Relaxed point defects in Mg2CdZnS4 (Pmn21)

Each is one defect in a periodic cell, named by the atoms that it adds and removes. Nearby atoms may have rearranged, and its site needn't be the most stable one. Unless it was free, the lattice is the bulk crystal's, which may come from another functional.

P in place of one S atom (Cd6Mg12PS23Zn6, charge +3), loosely relaxed in HSE06:
48
Lattice="0 6.9065 -6.4937 8.026 0 -6.4937 -8.026 -6.9065 -6.4937" pbc="T T T"
S -0.005 -1.059 -16.726
Zn -0.04 1.23 -16.354
S -0.022 -5.67 -13.808
S -2.166 -2.405 -13.79
Cd 0.026 -1.264 -13.773
S 5.968 4.572 -13.759
S -4.135 1.027 -13.698
S 4.009 1.069 -13.67
S -0.125 1.219 -13.375
Zn -4.029 -1.189 -13.024
Mg -2.022 -4.677 -12.908
Mg 2.063 2.195 -12.836
Zn -0.618 1.135 -11.048
S -4.052 -1.158 -10.675
S 4.08 -1.212 -10.652
S 6.329 2.264 -10.681
S -2.346 2.478 -10.68
S 3.958 5.467 -10.581
S -2.012 -4.689 -10.443
S 1.738 -4.367 -10.45
S 2.068 2.078 -10.265
Mg -5.98 -2.357 -9.804
Mg 5.994 4.493 -9.761
Cd -4.14 -5.983 -9.731
Cd -4.274 1.157 -9.689
Mg -2.448 -2.51 -9.628
Cd 4.414 1.058 -9.638
Mg 1.961 4.556 -9.557
Mg 2.207 -2.13 -9.502
P 0.898 0.445 -9.478
S 0.17 1.118 -7.588
S -5.793 -2.366 -7.335
S -2.033 -2.19 -7.335
S 2.076 4.541 -7.155
S 2.141 -2.428 -7.128
S 4.083 0.954 -7.137
Mg -2.301 -4.471 -6.619
Mg -1.985 2.258 -6.635
Zn -3.968 -1.144 -6.483
Mg 2.139 2.223 -6.48
Mg -6.067 -4.617 -6.421
Zn 4.06 -1.277 -6.411
Cd -0.005 5.782 -6.403
Cd 0.1 -1.185 -6.345
S 1.921 2.263 -4.076
S 0.042 -1.119 -3.851
Mg -1.985 -2.243 -3.193
Zn 0.09 1.14 -3.164

P in place of one S atom (Cd6Mg12PS23Zn6, charge +2, atomic moments summing to 0.5 μB), relaxed in HSE06:
48
Lattice="0 6.9065 -6.4937 8.026 0 -6.4937 -8.026 -6.9065 -6.4937" pbc="T T T"
S 0.03 -1.035 -16.843
Zn -0.023 1.25 -16.199
S -2.162 -2.37 -13.889
S -0.021 -5.663 -13.841
Cd 0.005 -1.184 -13.816
S 4.025 0.989 -13.766
S -0.003 1.296 -13.772
S -4.097 1.012 -13.715
S 5.931 4.528 -13.74
Mg 2.131 2.282 -13.059
Zn -4.018 -1.224 -13.034
Mg -2.147 2.228 -13.029
Mg -2.006 -4.612 -12.945
S -3.922 -1.238 -10.678
S 6.18 2.263 -10.662
S 3.895 -1.188 -10.612
S -2.037 2.476 -10.603
S 2.093 2.534 -10.637
S 4.054 5.733 -10.614
S -1.877 -4.487 -10.492
S 1.858 -4.522 -10.523
Zn 0.055 1.638 -10.457
Mg -5.952 -2.336 -9.883
Mg 6.017 4.561 -9.862
Cd -4.017 -5.708 -9.769
Cd -4.07 1.112 -9.808
Cd 4.076 1.173 -9.741
Mg 2.064 -2.315 -9.581
Mg 2.068 4.754 -9.648
Mg -2.069 -2.27 -9.531
P -0.052 -0.341 -9.318
S -0.007 0.762 -7.515
S -5.861 -2.376 -7.4
S -2.163 -2.353 -7.151
S 2.128 -2.305 -7.209
S 4.077 1.021 -7.213
S 2.08 4.519 -7.23
Mg -2.034 2.188 -6.598
Mg 2.066 2.174 -6.59
Mg -6.045 -4.631 -6.485
Zn -4.068 -1.196 -6.454
Cd -0.006 5.777 -6.475
Zn 4.056 -1.201 -6.443
Cd -0.021 -1.478 -6.159
S 1.874 2.268 -4.158
S -0.021 -1.069 -3.73
Mg -2.1 -2.181 -3.174
Zn 0.009 1.221 -3.196

P in place of one S atom (Cd6Mg12PS23Zn6, charge +1), relaxed in HSE06:
48
Lattice="0 6.9065 -6.4937 8.026 0 -6.4937 -8.026 -6.9065 -6.4937" pbc="T T T"
S 0.011 -1.035 -16.931
Zn -0.037 1.228 -16.294
S -0.099 1.265 -13.98
S -0.01 -5.646 -13.882
S -2.081 -2.266 -13.763
S 4.002 1.05 -13.68
S -4.05 1.099 -13.723
S 5.924 4.599 -13.742
Mg -2.035 -4.59 -13.05
Zn -3.973 -1.127 -12.998
Cd 0.047 -1.089 -13.012
Mg 1.926 2.102 -13.026
Mg -2.053 2.301 -13.023
S 4.19 -1.353 -10.66
S -4.004 -1.192 -10.657
S 1.629 1.322 -10.653
S -1.888 -4.473 -10.609
S 1.84 -4.516 -10.578
P 0.579 -0.628 -10.564
S -2.055 2.319 -10.555
S 4.082 5.727 -10.607
S 6.02 2.329 -10.451
Cd -3.983 -5.651 -9.774
Mg -6.016 -2.272 -9.784
Mg -2.044 -2.213 -9.749
Cd 4.032 0.948 -9.696
Cd -4.17 1.155 -9.727
Mg 6.065 4.654 -9.692
Mg 2.214 -2.309 -9.622
Mg 2.06 5.111 -9.558
Zn -0.528 1.092 -9.441
S -5.868 -2.289 -7.365
S -2.054 -2.287 -7.345
S 2.128 4.6 -7.252
S 2.143 -2.429 -7.155
S 3.979 1.05 -7.168
S -0.098 1.27 -7.22
Mg -6.03 -4.561 -6.53
Zn -3.979 -1.201 -6.509
Cd 0.048 -1.159 -6.491
Zn 4.018 -1.193 -6.464
Mg 1.992 2.282 -6.498
Cd -0.006 5.807 -6.469
Mg -2.114 2.324 -6.382
S 1.866 2.323 -4.067
S 0.002 -1.043 -3.934
Mg -1.91 -2.337 -3.173
Zn -0.052 1.234 -3.235

P in place of one S atom (Cd6Mg12PS23Zn6, atomic moments summing to 0.5 μB), relaxed in HSE06:
48
Lattice="0 6.9065 -6.4937 8.026 0 -6.4937 -8.026 -6.9065 -6.4937" pbc="T T T"
S 0.012 -1.093 -16.937
Zn -0.01 1.146 -16.229
S -0.005 -5.634 -13.875
S -0.002 1.272 -13.897
S -2.088 -2.289 -13.812
S 2.141 -2.312 -13.835
S 5.896 4.633 -13.792
S -4.002 1.07 -13.667
S 3.999 1.085 -13.654
Mg -2.017 -4.585 -12.999
Zn -3.975 -1.18 -12.976
Cd 0.056 -1.124 -12.98
Mg 1.991 2.304 -12.967
Mg -2.005 2.275 -12.948
S -1.913 -4.658 -10.553
S 1.906 -4.664 -10.567
S -3.93 -1.277 -10.616
S 3.921 -1.24 -10.603
S 4.003 5.648 -10.634
P -0.078 -0.983 -10.466
S 6.097 2.304 -10.538
S -1.936 2.352 -10.509
S 1.882 2.363 -10.528
Mg -5.994 -2.289 -9.776
Mg 6.025 4.614 -9.753
Cd -4.031 -5.805 -9.725
Mg 2 -2.423 -9.698
Cd -4 1.093 -9.715
Zn -0.023 1.221 -9.719
Cd 3.966 1.152 -9.729
Mg 1.98 4.652 -9.725
Mg -1.999 -2.424 -9.621
S -0.011 1.312 -7.352
S 2.085 -2.289 -7.28
S 2.124 4.631 -7.28
S -2.123 -2.31 -7.205
S 4.005 1.095 -7.179
Mg -6.002 -4.606 -6.521
Zn -4.037 -1.165 -6.464
Zn 3.998 -1.151 -6.49
Cd -0.017 -1.067 -6.487
Mg -2.034 2.329 -6.487
Mg 2.014 2.324 -6.486
Cd -0.006 5.802 -6.501
S 1.905 2.306 -4.046
S -0.024 -1.042 -3.925
Mg -2.04 -2.244 -3.249
Zn -0.016 1.208 -3.236

P in place of one S atom (Cd6Mg12PS23Zn6, charge -1), relaxed in HSE06:
48
Lattice="0 6.9065 -6.4937 8.026 0 -6.4937 -8.026 -6.9065 -6.4937" pbc="T T T"
S -0.017 -1.067 -16.934
Zn 0.002 1.197 -16.232
S -0.006 -5.628 -13.886
S -0.013 1.254 -13.895
S -2.112 -2.288 -13.819
S 2.101 -2.295 -13.795
S 5.919 4.628 -13.792
S -4.014 1.078 -13.659
S 4.014 1.068 -13.66
Mg -2.02 -4.574 -12.993
Zn -3.998 -1.182 -12.982
Mg 1.994 2.273 -12.972
Mg -2.002 2.285 -12.95
Cd -0.006 -1.103 -12.799
S -1.925 -4.633 -10.55
S -4.053 -1.283 -10.636
S 4.034 -1.243 -10.606
S 4.01 5.674 -10.627
S 1.933 -4.631 -10.541
S -1.91 2.335 -10.511
S 6.096 2.313 -10.525
S 1.878 2.358 -10.537
P -0.007 -1.097 -10.337
Mg 1.987 4.644 -9.759
Cd -4.028 -5.773 -9.717
Mg -6.057 -2.283 -9.723
Mg -2.013 -2.308 -9.729
Mg 2.003 -2.305 -9.722
Cd -3.988 1.086 -9.733
Zn -0.017 1.102 -9.741
Cd 3.947 1.135 -9.744
Mg 6.015 4.625 -9.744
S -2.146 -2.327 -7.264
S 2.142 -2.327 -7.253
S -0.016 1.315 -7.343
S 2.106 4.623 -7.307
S 4.009 1.094 -7.178
Cd -0.007 -1.109 -6.6
Mg -6.01 -4.582 -6.487
Zn -4.029 -1.191 -6.459
Zn 4.012 -1.159 -6.485
Mg -2.033 2.319 -6.478
Mg 2.008 2.319 -6.492
Cd 0.004 5.808 -6.492
S 0.002 -1.048 -3.983
S 1.891 2.322 -4.048
Mg -1.979 -2.27 -3.257
Zn -0.016 1.184 -3.257
